Relaxed surfaces of Ba3Er2O5Cl2 (I4/mmm)

Miller indices refer to the conventional cell with roughly a = 4.4 Å, c = 24.7 Å. A slab's termination, or an adsorbate's site, needn't be the most stable one. Unless it was free, the lattice is the bulk crystal's, which may come from another functional.

A (001) slab (3 Ba, 2 Cl, 2 Er and 5 O atoms), relaxed in r2SCAN:
12
Lattice="4.3844 0 0 0 4.3844 0 0 0 25.9547" pbc="T T F"
Cl 0 0 7.9
Ba 2.192 2.192 8.988
O 2.192 0 10.607
O 0 2.192 10.607
Er 0 0 10.874
O 0 0 12.977
Ba 2.192 2.192 12.977
Er 0 0 15.081
O 2.192 0 15.348
O 0 2.192 15.348
Ba 2.192 2.192 16.967
Cl 0 0 18.055

A (001) slab (6 Ba, 4 Cl, 4 Er and 10 O atoms), relaxed in r2SCAN with the first 14 atoms held:
24
Lattice="4.3844 0 0 0 4.3844 0 0 0 38.3664" pbc="T T F"
O 0 0 12.977
Ba 2.192 2.192 12.977
Er 0 0 15.077
O 2.192 0 15.35
O 0 2.192 15.35
Ba 2.192 2.192 16.978
Cl 0 0 18.055
Cl 2.192 2.192 20.312
Ba 0 0 21.388
O 2.192 0 23.016
O 0 2.192 23.016
Er 2.192 2.192 23.29
Ba 0 0 25.389
O 2.192 2.192 25.389
Cl 0 0 7.9
Ba 2.192 2.192 8.988
O 2.192 0 10.607
O 0 2.192 10.607
Er 0 0 10.874
Er 2.192 2.192 27.493
O 2.192 0 27.76
O 0 2.192 27.76
Ba 0 0 29.379
Cl 2.192 2.192 30.466
